Crystal record: Cs2Cu2HfSe4 (C2)

This crystal was derived from Cs2Ag2HfSe4 (C222; itself a constructed crystal) by replacing Ag by Cu, then rearranging the Cu and Hf atoms into a pattern of space group C2.

Structure relaxed by HSE06 in the program VASP. Also run on that structure: SCAN+rVV10 (VASP). Relaxed separately: r2SCAN (VASP) and the machine-learned potential MACE-MPA-0+D3(BJ).

Computing times, on virtual CPUs of a shared Intel Xeon server
Method | k-points | One run
HSE06 (VASP) | 2×2×2 | 17 min on 16 CPUs
r2SCAN (VASP) | 3×3×3 | 6.2 min on 16 CPUs
SCAN+rVV10 (VASP) | 3×3×3 | 12 min on 6 CPUs
HSE12s (VASP) | 2×2×2 | 8.8 min on 16 CPUs
MACE-MPA-0+D3(BJ) | n/a | under 1 s on 1 CPU
One run is the wall time to compute the 18-atom cell from scratch, at fixed geometry with those k-points, plus any analysis of its bands, orbitals and charges, which differs between methods. Semilocal runs correct the energies, forces and stresses of HSE06 (VASP) for a coarse k-mesh, and a single run's time leaves them out.

SCAN+rVV10 is the meta-GGA SCAN with nonlocal correlation for dispersion forces. SCAN+rVV10 typically makes a semiconductor's gap 0.8 eV too narrow. The HSE06 k-mesh is coarse, which can put its gap about 0.1 eV off.

Monoclinic, C2 (No. 5), with a = 12.165 Å, b = 12.359 Å, c = 7.972 Å, β = 113.2°
Se 4c (0.0702, 0.3715, 0.807), 4c (0.4290, 0.3685, 0.179), 4c (0.1746, 0.6260, 0.191), 4c (0.1635, 0.1221, 0.201)
Cu 4c (0.2489, 0.7772, 0.062), 2a (0, 0.4855, 0), 2a (0, 0.2509, 0)
Hf 2a (0, 0.0109, 0), 2a (0, 0.7326, 0)
Cs 2b (0, 0.5945, 1/2), 2b (0, 0.1500, 1/2), 4c (0.2381, 0.3726, 0.460)

Property | HSE06 | r2SCAN | MACE-MPA-0+D3(BJ) | SCAN+rVV10
Band gap (eV) | 0.99 | 0.22 | n/a | 0.30
Formation energy (eV/atom) | −1.031 | −1.039 | −0.879 | n/a
Volume per atom (Å³) | 30.61 | 28.98 | 28.16 | n/a
Bulk modulus (GPa) | n/a | n/a | 26 | n/a

In HSE06 the gap is nearly direct in this ordered cell; the valence edge is mainly Se p and Cu d.

At 0 K, MACE-MPA-0+D3(BJ) finds no imaginary vibration at the zone centre. In HSE06 another ordering, of space group P2, lies 135 meV/atom lower.